Relaxed structures from a DFT study of W on Zr's site in a stack of orthorhombic Hf0.5Zr0.5O2 between W(001) electrodes with 6.0 more O per nm²

They can include metastable forms and reference structures, such as a clean host or a free molecule. Learned potentials proposed many of the starting structures, and made any amorphous part.

A periodic cell (Hf30O136W79Zr29), relaxed in r2SCAN:
274
Lattice="11.3919 0 0 0.3881 11.6729 0 0.3466 0.543 26.3883" pbc="T T T"
W 9.81 0.26 0.041
W 6.66 6.821 0.024
W 4.025 8.662 0.042
W 8.436 9.394 0.043
W 1.494 10.358 0
W 2.914 1.42 0.1
W 0.377 3.11 0.072
W 2.235 5.836 0.083
W 6.984 4.527 1.545
W 1.834 8.121 1.541
W 6.235 9.078 1.536
W 0.679 0.856 1.567
W 5.132 1.934 1.553
W 9.52 2.613 1.591
W 2.571 3.661 1.576
W 11.351 5.323 1.609
W 4.422 6.402 1.564
W 8.854 7.145 1.566
W 10.644 9.79 1.56
W 3.7 10.877 1.566
W 8.057 11.688 1.569
W 4.786 4.098 3.147
W 6.635 6.764 3.133
W 4.048 8.58 3.15
W 5.883 11.283 3.135
W 9.89 0.419 3.155
W 2.926 1.394 3.174
W 7.337 2.272 3.158
W 0.341 3.124 3.193
W 9.169 4.923 3.169
W 2.193 5.856 3.16
W 11.019 7.614 3.162
W 8.458 9.429 3.157
W 1.473 10.338 3.153
W 4.417 6.315 4.638
W 6.255 9.003 4.639
W 0.725 0.906 4.704
W 5.142 1.832 4.703
W 9.544 2.684 4.732
W 2.563 3.61 4.667
W 6.985 4.505 4.73
W 11.374 5.377 4.719
W 8.816 7.191 4.717
W 1.833 8.102 4.652
W 10.664 9.878 4.688
W 3.696 10.827 4.651
W 8.088 11.67 4.709
W 9.897 0.43 6.246
W 2.969 1.364 6.309
W 7.331 2.212 6.274
W 4.787 4.067 6.318
W 9.172 4.934 6.314
W 2.182 5.828 6.252
W 6.596 6.767 6.257
W 11.034 7.654 6.258
W 4.01 8.569 6.26
W 8.485 9.431 6.343
W 1.539 10.342 6.278
W 5.905 11.213 6.263
W 0.348 3.161 6.357
W 4.358 6.362 7.614
W 6.158 8.968 7.616
W 2.566 3.646 7.697
W 3.749 10.808 7.735
W 0.668 0.909 7.837
W 5.254 1.748 7.823
W 1.736 7.906 7.791
W 10.778 9.975 7.79
W 9.466 2.397 7.939
W 8.774 7.148 7.915
W 7.149 4.433 7.987
W 11.331 5.647 7.954
W 8.248 11.53 8.099
O 6.256 0.715 9.243
O 8.035 3.24 9.202
O 10.01 6.357 9.211
W 6.404 6.732 9.283
O 11.796 11.238 9.33
O 9.063 0.974 9.497
O 1.527 1.623 9.49
O 10.541 8.972 9.477
O 2.665 4.042 9.571
O 5.635 8.744 9.57
O 4.76 2.655 9.688
O 4.357 6.43 9.675
O 3.512 10.591 9.677
O 6.359 4.907 9.841
O 7.981 7.725 9.766
O 1.786 8.116 9.776
O 10.532 3.185 9.853
O 0.703 5.582 9.937
O 8.209 10.461 9.91
Zr 3.649 8.389 10.546
Zr 11.241 7.37 10.645
Zr 10.157 10.771 10.565
Zr 0.917 3.716 10.695
Zr 4.41 4.463 10.67
Zr 2.195 11.785 10.796
Zr 5.346 1.217 10.994
Zr 8.946 2.495 10.996
Zr 7.076 9.201 11.097
O 7.074 1.855 11.884
O 10.704 9.097 11.933
O 6.319 11.123 11.92
O 0.615 11.273 11.943
O 3.536 0.538 12.043
O 1.394 1.945 12.015
O 8.269 4.195 11.993
O 2.818 4.286 12.013
O 9.86 6.591 12.011
O 3.622 6.925 12.025
O 5.161 8.912 11.988
O 2.763 9.771 12.147
O 9.286 0.556 12.19
O 4.828 2.778 12.321
O 5.585 5.184 12.429
O 10.294 2.841 12.533
O 0.465 4.794 12.504
O 1.088 7.457 12.482
O 7.282 7.586 12.474
O 8.418 9.888 12.543
Hf 6.664 3.613 13.177
Hf 9.902 4.833 13.159
Hf 2.141 5.895 13.201
Hf 5.39 7.081 13.197
Hf 9.19 8.092 13.242
Hf 0.959 9.415 13.172
Hf 4.583 10.492 13.18
Hf 7.917 11.768 13.23
Hf 11.149 1.176 13.269
Hf 2.973 2.527 13.252
O 7.291 1.847 14.414
O 6.121 11.322 14.41
O 1.257 1.959 14.529
O 2.777 4.116 14.542
O 8.141 4.362 14.494
O 9.709 6.453 14.526
O 3.688 6.606 14.523
O 5.204 8.829 14.472
O 10.627 8.969 14.499
O 0.733 11.124 14.461
O 3.737 1.46 14.852
O 3.402 10.552 14.855
O 9.961 1.2 14.964
O 5.5 3.555 14.97
O 10.594 3.892 15.026
O 1.048 5.886 15.031
O 6.127 6.216 14.984
O 1.684 8.512 14.951
O 8.557 10.921 15.023
O 7.992 8.226 15.055
Zr 5.602 1.531 15.727
Zr 8.918 2.792 15.738
Zr 6.867 9.746 15.747
Zr 2.021 0.404 15.787
Zr 1.062 3.879 15.81
Zr 4.427 5.077 15.797
Zr 7.991 6.199 15.793
Zr 11.359 7.411 15.785
Zr 3.537 8.49 15.77
Zr 10.456 10.845 15.782
O 7.395 2.006 17.003
O 8.292 4.51 17.046
O 5.355 9.016 17.036
O 10.744 9.185 17.041
O 0.864 11.381 17.008
O 6.248 11.518 16.996
O 1.413 2.194 17.082
O 2.923 4.37 17.12
O 9.826 6.69 17.062
O 3.81 6.863 17.09
O 3.22 0.475 17.499
O 4.948 2.522 17.48
O 10.114 2.806 17.514
O 5.646 5.143 17.523
O 1.16 7.466 17.541
O 2.906 9.57 17.463
O 8.059 9.806 17.518
O 0.479 4.87 17.575
O 7.384 7.177 17.585
O 9.845 11.848 17.554
Hf 11.177 1.252 18.305
Hf 3.082 2.498 18.339
Hf 6.686 3.561 18.271
Hf 9.972 4.82 18.303
Hf 5.493 7.133 18.343
Hf 9.094 8.235 18.305
Hf 1.035 9.49 18.276
Hf 4.651 10.557 18.288
Hf 7.939 11.803 18.26
Hf 2.189 5.902 18.374
O 0.751 11.142 19.526
O 6.173 11.269 19.542
O 7.313 1.803 19.553
O 1.294 1.933 19.644
O 8.2 4.291 19.578
O 9.708 6.478 19.587
O 5.207 8.795 19.588
O 10.633 8.974 19.556
O 2.754 4.093 19.689
O 3.726 6.57 19.65
O 10.021 1.246 20.037
O 3.772 1.472 20.021
O 5.495 3.552 19.958
O 10.671 3.876 20.021
O 1.709 8.515 19.978
O 3.467 10.541 20.009
O 8.596 10.877 20.019
O 1.047 5.884 20.127
O 6.161 6.186 20.074
O 7.964 8.24 20.066
Zr 5.655 1.479 20.796
Zr 11.368 7.455 20.825
Zr 10.45 10.878 20.783
Zr 8.959 2.772 20.852
Zr 4.469 5.003 20.914
Zr 8.015 6.207 20.863
Zr 3.53 8.537 20.878
Zr 6.921 9.773 20.912
Zr 2.48 12.071 20.853
Zr 1.069 3.836 20.984
O 10.747 9.25 22.121
O 0.894 11.318 22.058
O 6.335 11.562 22.118
O 7.485 2.039 22.217
O 8.309 4.537 22.163
O 9.881 6.714 22.159
O 5.364 9.089 22.173
O 1.5 2.155 22.291
O 2.962 4.367 22.337
O 3.829 6.889 22.253
O 5.041 2.634 22.376
O 10.365 2.96 22.422
O 5.777 5.195 22.509
O 1.281 7.662 22.46
O 2.909 9.639 22.537
O 9.887 12.033 22.499
O 3.335 0.49 22.562
O 0.531 5.051 22.645
O 7.428 7.331 22.568
O 8.214 9.896 22.58
Hf 11.169 1.247 23.242
Hf 2.176 6.09 23.335
Hf 1.006 9.625 23.317
Hf 3.335 2.433 23.417
Hf 6.673 3.575 23.417
Hf 9.994 4.874 23.351
Hf 5.593 7.136 23.352
Hf 9.182 8.262 23.441
Hf 7.996 11.853 23.433
Hf 4.638 10.559 23.484
O 9.371 6.391 24.647
O 10.881 8.77 24.611
O 6.358 10.997 24.599
O 0.913 11.335 24.615
O 5.003 3.715 24.657
O 5.036 8.592 24.686
O 6.97 1.698 24.835
O 8.276 3.939 24.762
O 4.135 1.172 24.92
O 10.239 1.829 24.863
O 3.599 5.878 24.86
O 2.025 2.845 25.005
O 6.295 6.145 24.995
O 1.362 7.064 25.022
O 3.2 10.224 25.045
O 9.232 11.145 24.976
O 10.986 4.472 25.088
O 7.96 8.615 25.067
W 5.113 4.786 26.259
W 6.194 11.989 26.29
W 7.707 2.878 26.379
W 9.569 5.425 26.372
W 11.469 8.045 26.381

A periodic cell (Hf30O136W79Zr29, net moment 1 μB), relaxed in r2SCAN:
274
Lattice="11.3919 0 0 0.3881 11.6729 0 0.3466 0.543 26.3883" pbc="T T T"
W 9.328 4.991 0.021
W 11.225 7.652 0.004
W 4.117 8.777 0.047
W 8.535 9.489 0.035
W 3.017 1.569 0.11
W 0.475 3.245 0.085
W 2.338 5.971 0.076
W 6.745 6.912 0.051
W 9.981 0.457 0.152
W 7.773 0.125 1.595
W 0.781 0.985 1.587
W 5.227 2.03 1.579
W 9.607 2.741 1.607
W 2.67 3.797 1.587
W 7.084 4.619 1.552
W 11.456 5.464 1.604
W 4.505 6.517 1.578
W 8.947 7.253 1.583
W 1.94 8.25 1.555
W 6.33 9.189 1.55
W 10.73 9.916 1.576
W 3.786 11.006 1.583
W 9.981 0.558 3.219
W 3.028 1.521 3.199
W 7.43 2.382 3.19
W 0.441 3.256 3.206
W 4.877 4.213 3.161
W 9.26 5.046 3.181
W 2.288 5.992 3.182
W 6.719 6.889 3.155
W 11.111 7.749 3.18
W 4.142 8.714 3.164
W 8.551 9.559 3.173
W 1.56 10.471 3.175
W 5.978 11.404 3.167
W 4.503 6.443 4.643
W 0.815 1.043 4.729
W 5.247 1.958 4.747
W 9.628 2.821 4.744
W 2.662 3.742 4.673
W 7.068 4.624 4.723
W 11.458 5.516 4.716
W 8.899 7.318 4.706
W 1.925 8.231 4.664
W 6.341 9.135 4.676
W 10.749 10.017 4.714
W 3.785 10.945 4.678
W 7.784 0.141 4.766
W 9.955 0.657 6.345
W 3.062 1.467 6.335
W 4.867 4.217 6.315
W 9.24 5.059 6.299
W 2.275 5.988 6.285
W 6.681 6.873 6.284
W 11.095 7.751 6.299
W 4.111 8.675 6.29
W 8.587 9.575 6.318
W 1.605 10.468 6.288
W 5.971 11.326 6.315
W 7.425 2.39 6.375
W 0.46 3.321 6.358
W 4.454 6.46 7.641
W 2.706 3.756 7.66
W 6.372 9.165 7.734
W 3.734 10.834 7.749
W 0.779 1.001 7.813
W 1.781 8.107 7.781
W 10.826 10.135 7.768
W 5.426 1.919 7.933
W 7.11 4.694 7.947
W 11.33 5.666 7.907
W 8.778 7.258 7.854
W 9.739 3 7.953
W 8.15 11.536 8.115
O 6.177 0.727 9.303
O 9.862 6.309 9.299
O 11.806 11.413 9.336
O 8.43 3.946 9.396
O 10.611 9.056 9.439
O 1.697 1.737 9.522
O 2.783 4.21 9.516
O 5.566 9.187 9.504
O 8.849 1.005 9.587
O 4.264 6.665 9.559
O 7.947 7.716 9.681
O 3.396 10.597 9.703
O 6.414 5.232 9.839
O 1.793 8.172 9.801
O 4.934 2.861 9.898
O 10.67 2.951 9.864
O 0.649 5.529 9.903
O 8.221 10.432 9.957
W 8.204 5.83 10.423
Zr 3.7 8.477 10.442
Zr 11.338 7.39 10.527
Zr 10.164 10.797 10.533
Zr 1.084 3.639 10.583
Zr 4.453 4.848 10.595
Zr 2.119 11.816 10.749
Zr 8.888 2.472 10.903
Zr 7.047 9.097 10.956
Zr 5.253 1.268 11.077
O 9.77 6.441 11.824
O 7.1 1.875 11.878
O 8.208 4.375 11.902
O 3.671 6.67 11.908
O 10.6 9.008 11.914
O 6.231 11.11 11.904
O 0.607 11.154 11.93
O 1.231 1.902 12.02
O 2.879 4.093 11.966
O 5.209 8.743 11.963
O 3.415 0.488 12.062
O 7.313 7.142 12.072
O 2.792 9.605 12.201
O 9.244 0.306 12.285
O 5.544 4.992 12.441
O 1.054 7.336 12.42
O 0.461 4.621 12.462
O 10.008 2.694 12.616
O 8.122 9.644 12.646
O 4.874 2.425 12.763
Hf 2.137 5.746 13.135
Hf 5.365 6.944 13.146
Hf 0.927 9.314 13.143
Hf 4.565 10.379 13.141
Hf 9.962 4.697 13.186
Hf 9.17 7.994 13.186
Hf 7.839 11.655 13.215
Hf 11.075 1.059 13.27
Hf 2.898 2.393 13.27
Hf 6.609 3.479 13.265
O 7.254 1.702 14.434
O 9.684 6.348 14.44
O 3.663 6.511 14.447
O 5.166 8.703 14.417
O 0.664 11.005 14.438
O 6.056 11.207 14.428
O 1.202 1.835 14.532
O 2.754 4.027 14.524
O 8.156 4.217 14.459
O 10.582 8.826 14.458
O 3.385 10.467 14.838
O 6.105 6.08 14.916
O 7.897 8.076 14.907
O 1.644 8.42 14.917
O 9.947 1.099 15.01
O 3.64 1.403 14.983
O 10.582 3.793 15.025
O 1.014 5.784 14.957
O 8.517 10.799 14.997
O 5.542 3.479 15.092
Zr 5.538 1.423 15.734
Zr 8.879 2.666 15.749
Zr 7.963 6.087 15.745
Zr 3.502 8.408 15.73
Zr 6.832 9.633 15.709
Zr 1.048 3.773 15.811
Zr 4.383 4.995 15.79
Zr 11.348 7.298 15.761
Zr 10.4 10.746 15.78
Zr 2.376 11.961 15.803
O 7.352 1.906 17.008
O 8.239 4.417 17.02
O 9.775 6.595 17.006
O 3.776 6.771 17.04
O 5.308 8.927 16.993
O 10.707 9.077 17.015
O 0.808 11.281 17.002
O 6.199 11.413 16.989
O 1.359 2.104 17.089
O 2.882 4.275 17.11
O 2.857 9.484 17.424
O 3.148 0.377 17.547
O 4.907 2.402 17.529
O 10.064 2.718 17.516
O 0.429 4.795 17.537
O 5.589 5.059 17.521
O 7.333 7.099 17.501
O 1.131 7.373 17.507
O 8.029 9.707 17.465
O 9.793 11.754 17.544
Hf 7.884 11.72 18.249
Hf 11.134 1.158 18.299
Hf 6.634 3.47 18.264
Hf 9.918 4.731 18.287
Hf 5.454 7.049 18.313
Hf 9.053 8.137 18.276
Hf 0.989 9.402 18.258
Hf 4.609 10.46 18.274
Hf 3.031 2.405 18.354
Hf 2.144 5.809 18.369
O 7.257 1.717 19.548
O 5.143 8.713 19.549
O 10.579 8.883 19.537
O 0.694 11.048 19.511
O 6.12 11.191 19.529
O 1.243 1.838 19.648
O 8.157 4.199 19.559
O 9.64 6.394 19.561
O 3.68 6.489 19.625
O 2.696 4.016 19.689
O 9.97 1.165 20.02
O 5.457 3.487 19.973
O 10.631 3.795 19.998
O 6.12 6.114 20.043
O 7.895 8.159 20.014
O 1.662 8.431 19.954
O 3.421 10.462 20.007
O 8.548 10.786 19.991
O 3.718 1.413 20.057
O 0.981 5.809 20.095
Zr 5.604 1.428 20.804
Zr 8.925 2.695 20.843
Zr 11.312 7.375 20.82
Zr 10.399 10.799 20.771
Zr 4.428 4.943 20.919
Zr 7.952 6.146 20.875
Zr 3.475 8.459 20.867
Zr 6.875 9.691 20.88
Zr 2.434 11.985 20.857
Zr 1.002 3.781 20.998
O 0.837 11.24 22.036
O 8.278 4.473 22.139
O 5.32 8.99 22.132
O 10.7 9.18 22.117
O 6.247 11.479 22.099
O 7.426 1.966 22.192
O 9.825 6.654 22.152
O 3.775 6.82 22.236
O 1.428 2.089 22.302
O 2.922 4.317 22.343
O 4.995 2.595 22.413
O 10.327 2.909 22.413
O 1.233 7.588 22.433
O 5.758 5.166 22.496
O 8.153 9.843 22.535
O 9.83 11.986 22.47
O 0.491 5.007 22.639
O 7.379 7.289 22.573
O 2.875 9.558 22.55
O 3.655 12.105 22.583
Hf 11.112 1.163 23.23
Hf 0.968 9.561 23.326
Hf 3.25 2.38 23.385
Hf 6.675 3.539 23.389
Hf 9.945 4.823 23.377
Hf 2.147 6.058 23.355
Hf 5.528 7.097 23.385
Hf 9.143 8.232 23.441
Hf 4.636 10.486 23.43
Hf 7.923 11.795 23.405
O 9.35 6.385 24.649
O 10.84 8.78 24.619
O 6.269 11.045 24.604
O 0.963 11.308 24.57
O 5.191 3.808 24.749
O 8.306 3.881 24.682
O 5.023 8.63 24.664
O 3.668 5.971 24.82
O 4.144 1.318 24.927
O 6.994 1.674 24.868
O 10.283 1.825 24.882
O 9.123 11.061 24.865
O 2.095 2.998 25.012
O 6.349 6.235 25.038
O 1.47 7.243 25.008
O 11.039 4.558 25.101
O 7.987 8.646 25.086
O 3.29 10.333 25.064
W 5.224 4.886 26.306
W 6.281 12.067 26.298
W 7.776 2.918 26.374
W 1.915 10.95 26.383
